Relaxed structures from a DFT study of an O vacancy near the interface of amorphous HfO2 on amorphous In3GaZn2O8

They can include metastable forms and reference structures, such as a clean host or a free molecule. Learned potentials proposed many of the starting structures, and made any amorphous part.

A reaction's end (Ga10H2Hf40In30O159Zn20, charge +2), relaxed in r2SCAN:
261
Lattice="11 0 0 0 11 0 0 0 26.6804" pbc="T T T"
In 1.702 9.258 0.263
O 4.3 5.745 0.351
O 5.031 0.015 0.528
Ga 0.807 4.104 0.722
O 3.442 8.26 0.747
In 9.586 1.85 0.931
O 10.483 5.411 0.921
Zn 4.987 1.876 1.073
O 0.383 7.786 1.131
O 6.941 5.322 1.437
Zn 6.872 7.417 1.431
O 7.376 9.649 1.484
O 8.825 7.351 1.613
In 9.574 9.406 1.789
O 0.509 2.651 1.881
O 0.654 10.212 1.899
In 1.797 0.97 1.981
O 1.894 5.02 2.044
In 4.825 9.501 1.96
In 3.623 6.505 2.134
Zn 7.167 0.436 2.22
In 8.822 5.289 2.318
O 3.489 2.17 2.411
Zn 5.84 4.112 2.4
Ga 0.693 6.455 2.4
O 9.182 0.422 2.466
O 6.317 2.26 2.544
O 9.045 3.223 2.744
O 5.354 7.603 2.784
O 3.086 10.423 2.919
Zn 2.964 3.793 3.317
O 2.071 7.321 3.32
O 4.547 4.997 3.497
O 5.746 10.705 3.547
O 10.493 5.861 3.674
In 1.511 9.248 3.683
Zn 4.224 0.876 3.766
In 10.893 3.502 3.883
O 10.234 9.095 3.897
Zn 7.673 2.424 3.952
O 0.594 1.339 4.103
O 7.898 5.635 4.268
In 9.913 0.145 4.488
In 5.778 6.555 4.659
In 9.215 7.392 4.678
O 7.978 0.699 4.938
O 1.805 3.764 4.913
O 7.25 8.096 4.919
In 6.6 9.958 5.312
O 3.406 1.366 5.417
O 7.075 3.101 5.701
O 9.826 3.64 5.666
O 3.845 6.872 5.679
O 1.852 9.256 5.733
Ga 8.106 4.65 5.87
In 1.44 1.671 5.968
In 2.64 5.231 6.221
O 6.319 5.502 6.389
O 4.685 9.742 6.389
O 10.755 0.182 6.463
Ga 3.325 8.429 6.486
O 9.919 7.964 6.555
Ga 4.101 0.475 6.842
Zn 5.513 3.595 6.861
Zn 0.316 9.262 6.9
In 7.635 1.417 6.951
O 7.501 10.337 7.165
O 5.521 1.538 7.321
O 3.82 4.176 7.52
O 8.834 5.322 7.472
O 1.034 5.52 7.451
In 10.583 4.002 7.679
H 2.868 0.355 7.851
O 0.955 2.276 7.921
Ga 9.203 7.063 7.947
O 9.082 2.312 8.12
Zn 6.393 6.074 8.183
H 4.873 9.835 8.206
O 2.871 8.083 8.251
In 10.406 0.605 8.534
O 6.353 4.02 8.802
O 7.596 7.551 8.773
O 0.586 9.791 8.801
Zn 1.523 6.693 8.941
In 7.196 9.7 9.082
O 4.926 10.193 9.118
Zn 5.433 1.273 9.312
O 10.487 7.034 9.295
Zn 2.083 2.074 9.462
In 4.351 4.431 9.572
In 2.61 9.664 9.628
O 7.249 0.956 9.669
In 8.065 3.403 9.74
O 9.184 10.029 9.727
O 10.103 4.246 9.802
O 5.322 6.391 9.842
O 4.021 2.38 9.866
O 2.676 5.636 10.228
Ga 10.577 8.807 10.248
O 10.492 1.226 10.503
O 2.339 0.447 10.628
O 1.421 8.067 10.713
Ga 9.848 5.919 10.786
In 7.057 7.071 11.002
O 6.635 9.118 11.069
In 8.588 0.557 11.247
O 1.686 2.941 11.222
O 8.056 5.258 11.162
In 3.816 7.153 11.151
O 9.2 7.675 11.331
O 3.685 9.168 11.524
In 10.616 3.037 11.631
O 8.481 2.672 11.706
Zn 0.828 0.398 11.857
In 3.629 1.891 11.927
Ga 5.275 10.032 11.863
O 4.108 4.065 12.046
In 2.071 4.781 12.121
O 10.863 9.694 12.076
O 5.467 0.844 12.225
O 10.911 5.233 12.173
O 5.468 6.765 12.555
In 1.355 8.324 12.82
Zn 8.07 4.198 12.896
O 8.069 10.667 13.021
O 2.661 6.602 13.13
In 9.177 8.799 13.118
O 10.819 1.501 13.151
Ga 5.029 5.086 13.249
O 2.603 0.939 13.499
O 6.42 4.054 13.784
O 5.273 9.813 13.765
O 1.258 3.908 13.944
O 10.735 7.477 13.871
O 7.78 7.663 14.061
Zn 5.929 7.957 14.097
Hf 6.417 0.441 14.301
O 9.241 4.521 14.393
Hf 10.988 5.557 14.389
Zn 3.388 10.374 14.381
Zn 9.832 0.696 14.721
Hf 1.213 2.011 14.7
O 2.295 8.748 14.658
O 4.34 5.296 14.972
O 5.197 1.916 15.085
O 8.127 0.421 15.412
Hf 3.16 6.987 15.373
O 0.533 10.916 15.364
Zn 8.317 6.723 15.604
O 10.485 2.405 15.679
O 4.916 7.963 15.722
Hf 5.834 3.897 15.776
O 1.505 5.901 15.821
O 2.484 2.373 16.224
O 10.01 5.932 16.242
O 5.897 10.78 16.209
O 3.138 10.713 16.304
O 7.493 2.784 16.355
Hf 9.271 3.837 16.44
O 6.948 5.459 16.374
Hf 1.38 9.724 16.712
Hf 4.355 1.21 16.878
O 7.655 7.955 17.052
O 4.68 3.401 17.341
O 2.505 7.832 17.271
Hf 5.828 8.945 17.252
Hf 7.804 0.916 17.352
O 10.809 8.285 17.374
O 0.146 4.115 17.592
Hf 0.658 6.412 17.664
O 9.497 10.691 17.669
Hf 2.023 3.318 17.916
O 9.249 2.097 18.238
O 8.63 4.654 18.202
O 5.958 1.284 18.336
Hf 7.084 6.024 18.357
Hf 9.057 8.812 18.351
O 5.322 7.403 18.46
O 4.501 9.925 18.541
O 7.241 10.035 18.546
O 1.302 10.673 18.481
O 3.37 1.887 18.682
O 2.193 5.186 18.714
O 0.902 2.14 19.125
Hf 10.493 0.575 19.245
O 5.983 4.824 19.35
Hf 10.052 3.696 19.444
Hf 3.618 8.167 19.413
Hf 5.243 3.011 19.462
O 10.683 5.886 19.498
O 8.346 7.197 19.496
O 1.502 7.733 19.744
O 10.02 9.494 20.005
Hf 2.508 0.684 20.109
Hf 5.909 10.723 20.066
O 6.83 2.445 20.515
Hf 1.528 5.79 20.646
O 4.518 1.051 20.745
O 9.825 1.955 20.703
O 8.708 4.517 20.731
O 3.626 6.583 20.666
O 2.72 9.719 20.754
O 5.083 9.053 20.93
O 0.638 0.193 21.013
O 0.485 4.004 21.035
O 4.283 3.701 21.148
Hf 9.287 6.362 21.156
Hf 0.704 9.082 21.206
O 7.34 10.684 21.407
O 2.293 1.939 21.724
O 0.098 6.991 21.881
Hf 7.484 3.498 22.004
Hf 0.311 2.154 22.089
O 8.017 7.623 22.101
Hf 4.388 5.501 22.232
O 6.399 5.212 22.396
O 2.248 5.645 22.542
Hf 3.898 9.143 22.616
Hf 4.141 2.163 22.667
Hf 8.201 9.534 22.679
O 1.956 8.568 22.836
O 10.215 9.412 22.806
O 4.172 0.043 23.131
O 8.839 5.38 23.088
O 6.179 2.37 23.261
O 8.888 2.618 23.28
O 4.797 7.375 23.293
O 4.022 4.06 23.633
O 0.593 0.683 23.732
O 0.43 3.266 23.811
Hf 7.234 6.599 23.812
Hf 1.335 6.87 23.831
O 7.258 8.657 24.276
O 8.598 10.926 24.272
Hf 9.711 4.208 24.537
O 3.204 1.855 24.579
Hf 7.505 1.709 24.682
Hf 10.495 10.262 24.699
O 6.109 0.196 24.933
O 10.908 5.919 24.91
O 3.717 9.202 24.876
O 5.73 5.795 25.017
O 2.781 6.303 25.06
O 0.56 8.509 25.248
Hf 4.1 0.126 25.272
Hf 1.158 1.909 25.271
O 8.032 3.509 25.5
O 8.376 6.275 25.511
Hf 3.847 4.32 25.604
Hf 4.457 7.381 25.608
Hf 7.256 9.892 26.075
O 10.816 0.589 26.207
O 10.578 3.143 26.183
O 9.267 9.158 26.233
O 2.151 3.525 26.292
Zn 6.76 4.701 26.302
Hf 10.012 7.126 26.349
O 5.279 3.17 26.389
O 2.351 0.319 26.514
O 6.01 8.299 26.564
O 7.884 0.968 26.661

A reaction's end (Ga10H2Hf40In30O159Zn20, charge +2), relaxed in r2SCAN:
261
Lattice="11 0 0 0 11 0 0 0 26.6804" pbc="T T T"
O 4.287 5.749 0.346
In 1.697 9.25 0.261
O 5.023 0.011 0.536
Ga 0.8 4.09 0.723
O 3.442 8.261 0.751
In 9.585 1.834 0.936
O 10.478 5.399 0.929
Zn 4.972 1.863 1.107
O 0.38 7.773 1.127
O 6.936 5.318 1.431
Zn 6.868 7.41 1.432
O 7.375 9.639 1.484
O 8.821 7.338 1.623
In 9.573 9.393 1.793
O 0.511 2.633 1.882
O 0.657 10.196 1.905
In 1.805 0.953 1.989
In 4.824 9.499 1.971
O 1.883 5.001 2.055
In 3.617 6.501 2.131
Zn 7.166 0.429 2.216
In 8.809 5.268 2.323
Zn 5.843 4.095 2.386
Ga 0.679 6.441 2.399
O 9.181 0.409 2.478
O 3.493 2.138 2.474
O 6.338 2.253 2.546
O 9.041 3.204 2.753
O 5.35 7.598 2.796
O 3.085 10.407 2.946
Zn 2.964 3.791 3.322
O 2.062 7.302 3.316
O 4.546 4.985 3.477
O 5.756 10.698 3.555
O 10.476 5.851 3.679
In 1.508 9.226 3.695
Zn 4.206 0.83 3.845
In 10.896 3.477 3.882
O 10.229 9.078 3.899
Zn 7.667 2.391 3.983
O 0.603 1.322 4.099
O 7.849 5.604 4.267
In 9.92 0.127 4.5
In 5.761 6.518 4.657
In 9.214 7.366 4.686
O 1.824 3.737 4.94
O 7.992 0.669 4.978
O 7.249 8.043 4.977
In 6.611 9.925 5.315
O 3.445 1.276 5.541
O 9.781 3.636 5.629
O 7.032 3.049 5.742
O 3.825 6.804 5.69
O 1.876 9.217 5.741
Ga 8.038 4.614 5.858
In 1.469 1.623 5.955
In 2.651 5.185 6.279
O 4.715 9.671 6.34
O 6.201 5.417 6.406
O 10.798 0.171 6.469
O 9.949 7.975 6.543
Ga 3.359 8.391 6.488
Zn 0.357 9.253 6.923
Ga 4.162 0.333 6.955
In 7.622 1.387 7.002
Zn 5.457 3.534 6.984
O 7.449 10.321 7.203
O 5.508 1.508 7.416
O 8.8 5.368 7.401
O 1.063 5.439 7.535
In 10.519 4.003 7.623
O 3.69 4.074 7.732
O 0.984 2.319 7.874
Ga 9.196 7.097 7.927
H 2.933 0.192 7.965
O 9.131 2.3 8.086
Zn 6.439 6.103 8.155
O 2.898 8.027 8.243
In 10.463 0.618 8.539
O 6.403 4.07 8.811
O 7.596 7.567 8.761
O 0.649 9.809 8.82
Zn 2.365 3.013 8.999
Zn 1.533 6.692 8.982
In 7.088 9.684 9.103
O 10.477 7.032 9.266
Zn 5.437 1.251 9.422
In 2.723 9.636 9.581
O 4.934 10.342 9.612
O 7.321 1.114 9.669
O 9.168 10.025 9.677
In 8.078 3.33 9.751
O 10.085 4.245 9.758
In 4.567 4.501 9.789
O 4.059 2.449 9.905
O 5.373 6.474 9.862
H 1.867 1.038 10.162
O 2.752 5.645 10.24
Ga 10.587 8.812 10.225
O 10.571 1.167 10.526
O 2.312 0.392 10.727
O 1.405 8.036 10.679
Ga 9.846 5.909 10.762
O 1.736 3.026 11.002
In 7.103 7.091 11.045
In 8.632 0.535 11.224
O 8.058 5.252 11.163
In 3.837 7.182 11.195
O 6.715 9.13 11.156
O 9.236 7.67 11.324
In 10.679 3.027 11.548
O 3.582 9.168 11.616
Ga 5.209 10.131 11.594
O 8.551 2.664 11.716
In 3.619 1.959 11.926
Zn 0.816 0.351 12.055
O 4.145 4.111 12.067
In 2.075 4.798 12.104
O 10.924 5.22 12.141
O 10.873 9.672 12.079
O 5.452 0.911 12.212
O 5.48 6.779 12.566
In 1.373 8.3 12.792
Zn 8.095 4.172 12.892
O 8.152 10.715 13.039
O 2.675 6.595 13.139
In 9.186 8.799 13.115
O 10.807 1.575 13.156
Ga 5.054 5.128 13.299
O 2.546 0.943 13.44
O 5.253 9.869 13.657
O 6.438 4.067 13.79
O 1.284 3.897 13.904
O 10.745 7.46 13.853
O 7.771 7.681 14.043
Zn 5.928 8.07 14.031
Hf 6.389 0.449 14.243
Zn 3.406 10.362 14.322
O 9.243 4.54 14.394
Hf 10.997 5.55 14.379
Zn 9.778 0.73 14.679
Hf 1.193 2.017 14.725
O 2.275 8.756 14.652
O 4.344 5.305 15.003
O 5.188 1.928 15.072
O 0.495 10.936 15.327
O 8.088 0.441 15.407
Hf 3.162 7.005 15.379
Zn 8.307 6.727 15.58
O 10.473 2.428 15.679
O 4.919 7.995 15.675
Hf 5.838 3.893 15.78
O 1.507 5.899 15.815
O 2.482 2.399 16.218
O 10.012 5.944 16.235
O 3.108 10.744 16.245
O 5.861 10.773 16.17
O 7.492 2.797 16.366
Hf 9.261 3.863 16.444
O 6.966 5.455 16.37
Hf 1.366 9.74 16.671
Hf 4.35 1.206 16.86
O 7.652 7.957 17.037
Hf 5.826 8.953 17.223
Hf 7.8 0.924 17.341
O 4.681 3.399 17.341
O 2.506 7.845 17.26
O 10.808 8.293 17.356
O 0.146 4.124 17.59
Hf 0.653 6.417 17.654
O 9.494 10.695 17.655
Hf 2.027 3.329 17.919
O 9.25 2.099 18.235
O 8.631 4.665 18.21
O 5.954 1.28 18.322
Hf 7.077 6.033 18.348
Hf 9.055 8.817 18.333
O 5.311 7.403 18.429
O 4.49 9.929 18.515
O 7.235 10.037 18.526
O 1.299 10.683 18.451
O 3.368 1.885 18.671
O 2.195 5.196 18.709
O 0.902 2.145 19.12
Hf 10.493 0.577 19.23
O 5.984 4.824 19.342
Hf 10.053 3.695 19.441
Hf 3.613 8.168 19.393
Hf 5.243 3.008 19.452
O 10.681 5.889 19.494
O 8.342 7.203 19.488
O 1.497 7.734 19.732
O 10.021 9.495 19.989
Hf 5.906 10.719 20.049
Hf 2.507 0.682 20.095
O 6.83 2.441 20.508
Hf 1.526 5.794 20.639
O 4.516 1.047 20.735
O 9.827 1.954 20.699
O 8.712 4.513 20.735
O 3.624 6.588 20.661
O 2.716 9.717 20.74
O 5.077 9.051 20.909
O 0.638 0.191 21
O 0.49 4.004 21.03
O 4.283 3.697 21.142
Hf 9.283 6.362 21.146
Hf 0.701 9.082 21.195
O 7.333 10.674 21.396
O 2.295 1.933 21.717
O 0.094 6.991 21.876
Hf 7.481 3.491 21.999
Hf 0.313 2.152 22.081
O 8.01 7.617 22.096
Hf 4.384 5.496 22.224
O 6.396 5.205 22.394
O 2.247 5.643 22.536
Hf 3.897 9.138 22.602
Hf 4.139 2.155 22.661
Hf 8.196 9.528 22.671
O 1.955 8.565 22.826
O 10.211 9.409 22.796
O 4.174 0.036 23.127
O 8.837 5.378 23.089
O 6.178 2.36 23.259
O 8.884 2.612 23.277
O 4.799 7.374 23.286
O 4.021 4.053 23.631
O 0.591 0.677 23.727
O 0.424 3.259 23.809
Hf 7.23 6.591 23.808
Hf 1.33 6.868 23.825
O 7.259 8.65 24.274
O 8.596 10.916 24.268
Hf 9.705 4.202 24.535
O 3.201 1.846 24.576
Hf 7.507 1.698 24.677
Hf 10.494 10.255 24.692
O 6.107 0.189 24.938
O 10.906 5.912 24.911
O 3.711 9.198 24.874
O 5.723 5.788 25.015
O 2.778 6.301 25.053
O 0.558 8.503 25.244
Hf 4.098 0.119 25.273
Hf 1.154 1.902 25.269
O 8.023 3.5 25.496
O 8.371 6.264 25.512
Hf 3.841 4.317 25.602
Hf 4.453 7.38 25.605
Hf 7.257 9.881 26.074
O 10.815 0.577 26.203
O 10.571 3.133 26.184
O 9.266 9.146 26.233
O 2.146 3.521 26.29
Zn 6.753 4.693 26.298
Hf 10.006 7.115 26.349
O 5.256 3.172 26.427
O 2.351 0.316 26.521
O 6.009 8.29 26.563
O 7.888 0.955 26.66

A reaction's end (Ga10H2Hf40In30O159Zn20, charge +2), relaxed in r2SCAN:
261
Lattice="11 0 0 0 11 0 0 0 26.6804" pbc="T T T"
O 4.308 5.76 0.344
In 1.713 9.253 0.252
O 5.028 0.025 0.533
Ga 0.826 4.078 0.723
O 3.46 8.272 0.745
In 9.617 1.831 0.927
O 10.511 5.393 0.916
Zn 4.956 1.867 1.138
O 0.417 7.761 1.108
O 6.97 5.351 1.413
Zn 6.9 7.439 1.441
O 7.401 9.633 1.474
O 8.863 7.342 1.618
In 9.599 9.395 1.786
O 0.552 2.62 1.882
O 0.68 10.185 1.904
In 1.829 0.94 2.009
O 1.921 4.99 2.042
In 4.823 9.519 1.967
Zn 7.184 0.46 2.124
In 3.642 6.516 2.127
Zn 5.856 4.125 2.34
In 8.842 5.265 2.301
O 6.413 2.304 2.443
Ga 0.715 6.429 2.377
O 9.213 0.406 2.452
O 3.523 2.103 2.549
O 9.1 3.208 2.731
O 5.364 7.62 2.781
O 3.087 10.388 2.979
Zn 3.002 3.797 3.308
O 2.082 7.293 3.311
O 4.577 4.996 3.458
O 5.756 10.774 3.485
O 10.533 5.823 3.664
In 1.516 9.208 3.715
Zn 7.684 2.417 3.907
In 10.926 3.481 3.884
O 10.261 9.079 3.9
Zn 4.153 0.777 3.959
O 0.655 1.311 4.124
O 7.932 5.602 4.25
In 9.95 0.14 4.476
In 5.789 6.543 4.64
In 9.255 7.35 4.645
O 7.303 8.059 4.819
O 8.01 0.693 4.894
O 1.856 3.705 4.926
In 6.66 9.921 5.164
O 7.096 3.104 5.644
O 3.437 1.101 5.713
O 9.861 3.611 5.672
O 3.843 6.806 5.656
O 1.826 9.147 5.774
Ga 8.124 4.633 5.853
In 1.491 1.691 5.984
O 4.739 9.576 6.126
In 2.619 5.219 6.23
O 6.333 5.495 6.365
O 10.719 0.153 6.469
O 9.885 7.913 6.548
Ga 3.362 8.361 6.497
Zn 5.52 3.584 6.845
In 7.669 1.421 6.89
Zn 0.257 9.214 6.906
Ga 4.449 0.199 6.989
O 7.416 10.336 7.077
H 2.108 10.649 7.125
O 5.616 1.601 7.305
O 3.823 4.178 7.505
O 8.821 5.272 7.484
O 1.011 5.494 7.458
H 2.19 0.139 7.693
In 10.576 3.974 7.694
O 0.944 2.244 7.939
Ga 9.171 7.022 7.944
O 9.046 2.296 8.15
Zn 6.327 6.088 8.149
O 2.847 8.042 8.252
In 10.374 0.583 8.54
O 7.561 7.542 8.733
O 6.316 4.045 8.801
O 0.539 9.761 8.812
O 4.351 10.648 8.755
Zn 1.486 6.704 8.933
In 7.147 9.704 8.974
Zn 5.352 1.34 9.327
O 10.446 7.032 9.303
Zn 2.017 2.114 9.519
In 4.306 4.469 9.555
In 2.594 9.698 9.603
O 7.123 0.826 9.655
In 8.044 3.485 9.714
O 9.127 10.017 9.688
O 10.085 4.257 9.814
O 5.272 6.409 9.812
O 3.945 2.453 9.89
O 2.632 5.656 10.231
Ga 10.534 8.815 10.245
O 10.416 1.227 10.508
O 2.244 0.479 10.654
O 1.377 8.076 10.727
Ga 9.811 5.943 10.799
O 6.408 9.117 10.849
In 7.007 7.1 10.954
O 8.019 5.284 11.15
In 3.771 7.194 11.121
In 8.5 0.559 11.202
O 1.614 2.976 11.256
O 9.122 7.702 11.323
O 3.644 9.214 11.482
In 10.55 3.04 11.644
O 8.404 2.681 11.668
Ga 5.225 10.092 11.834
Zn 0.748 0.405 11.86
In 3.569 1.924 11.939
O 4.051 4.09 12.072
In 2.026 4.819 12.124
O 10.8 9.7 12.079
O 5.416 0.89 12.232
O 10.862 5.256 12.185
O 5.433 6.794 12.524
In 1.315 8.345 12.822
Zn 8.03 4.21 12.883
O 7.93 10.613 12.935
O 2.637 6.633 13.133
In 9.135 8.812 13.126
O 10.775 1.516 13.167
Ga 4.99 5.12 13.243
O 2.579 0.969 13.524
O 5.224 9.824 13.73
O 6.385 4.087 13.773
O 10.695 7.496 13.875
O 1.226 3.937 13.955
O 7.738 7.677 14.064
Zn 5.887 7.977 14.073
Hf 6.384 0.443 14.277
O 9.207 4.522 14.385
Hf 10.95 5.575 14.393
Zn 3.352 10.392 14.381
Hf 1.197 2.043 14.697
O 2.26 8.767 14.661
Zn 9.836 0.712 14.764
O 4.32 5.318 14.976
O 5.177 1.925 15.079
O 8.111 0.411 15.365
Hf 3.135 7.001 15.368
O 0.529 10.933 15.371
Zn 8.284 6.725 15.596
O 10.468 2.416 15.694
O 4.892 7.983 15.708
Hf 5.812 3.903 15.762
O 1.475 5.924 15.816
O 2.472 2.386 16.221
O 9.978 5.936 16.242
O 5.887 10.783 16.193
O 7.475 2.777 16.333
O 3.129 10.718 16.31
Hf 9.242 3.844 16.438
O 6.939 5.45 16.376
Hf 1.369 9.728 16.71
Hf 4.343 1.219 16.872
O 7.637 7.954 17.049
Hf 5.812 8.947 17.242
Hf 7.788 0.909 17.325
O 4.673 3.407 17.339
O 2.495 7.838 17.271
O 10.798 8.286 17.371
O 0.132 4.123 17.589
O 9.485 10.689 17.648
Hf 0.645 6.414 17.666
Hf 2.007 3.321 17.915
O 9.223 2.088 18.234
O 8.612 4.647 18.205
O 5.951 1.285 18.323
Hf 9.044 8.811 18.342
Hf 7.069 6.023 18.357
O 5.31 7.399 18.447
O 4.495 9.921 18.538
O 7.232 10.039 18.533
O 1.289 10.672 18.481
O 3.358 1.891 18.679
O 2.185 5.188 18.709
O 0.883 2.139 19.115
Hf 10.477 0.571 19.237
Hf 10.041 3.687 19.436
O 5.973 4.825 19.358
Hf 3.611 8.161 19.407
Hf 5.236 3.009 19.457
O 10.674 5.88 19.497
O 8.341 7.192 19.489
O 1.493 7.725 19.736
O 10.008 9.494 19.996
Hf 2.499 0.681 20.102
Hf 5.904 10.722 20.059
O 6.818 2.435 20.515
Hf 1.524 5.783 20.645
O 4.51 1.047 20.736
O 9.815 1.949 20.698
O 8.702 4.507 20.728
O 3.622 6.581 20.666
O 2.715 9.716 20.744
O 5.08 9.05 20.922
O 0.629 0.19 21.005
O 0.48 3.997 21.029
O 4.276 3.695 21.146
Hf 9.288 6.35 21.147
Hf 0.701 9.077 21.196
O 7.338 10.672 21.399
O 2.29 1.931 21.722
O 0.099 6.981 21.877
Hf 7.485 3.483 22.002
Hf 0.305 2.148 22.084
O 8.017 7.608 22.092
Hf 4.39 5.492 22.229
O 6.402 5.198 22.395
O 2.251 5.63 22.538
Hf 3.9 9.139 22.609
Hf 4.142 2.152 22.662
Hf 8.207 9.52 22.664
O 1.958 8.561 22.823
O 10.22 9.399 22.792
O 4.189 0.035 23.126
O 8.846 5.364 23.083
O 6.185 2.355 23.266
O 8.897 2.604 23.275
O 4.799 7.372 23.289
O 4.033 4.049 23.635
O 0.602 0.672 23.723
O 0.433 3.254 23.81
Hf 7.245 6.582 23.808
Hf 1.344 6.862 23.824
O 7.275 8.64 24.267
O 8.609 10.907 24.26
Hf 9.716 4.198 24.537
O 3.208 1.837 24.571
Hf 7.52 1.688 24.675
Hf 10.508 10.247 24.685
O 6.123 0.178 24.936
O 10.921 5.905 24.902
O 3.716 9.202 24.874
O 5.738 5.786 25.011
O 2.792 6.301 25.054
O 0.574 8.498 25.236
Hf 4.114 0.121 25.275
Hf 1.17 1.894 25.266
O 8.033 3.491 25.496
O 8.395 6.253 25.504
Hf 3.854 4.325 25.605
Hf 4.47 7.384 25.602
Hf 7.281 9.867 26.06
O 10.833 0.566 26.196
O 10.588 3.126 26.184
O 9.287 9.138 26.221
O 2.163 3.515 26.281
Zn 6.768 4.691 26.295
Hf 10.031 7.113 26.341
O 5.252 3.18 26.449
O 2.369 0.322 26.529
O 6.029 8.29 26.551
O 7.911 0.943 26.655
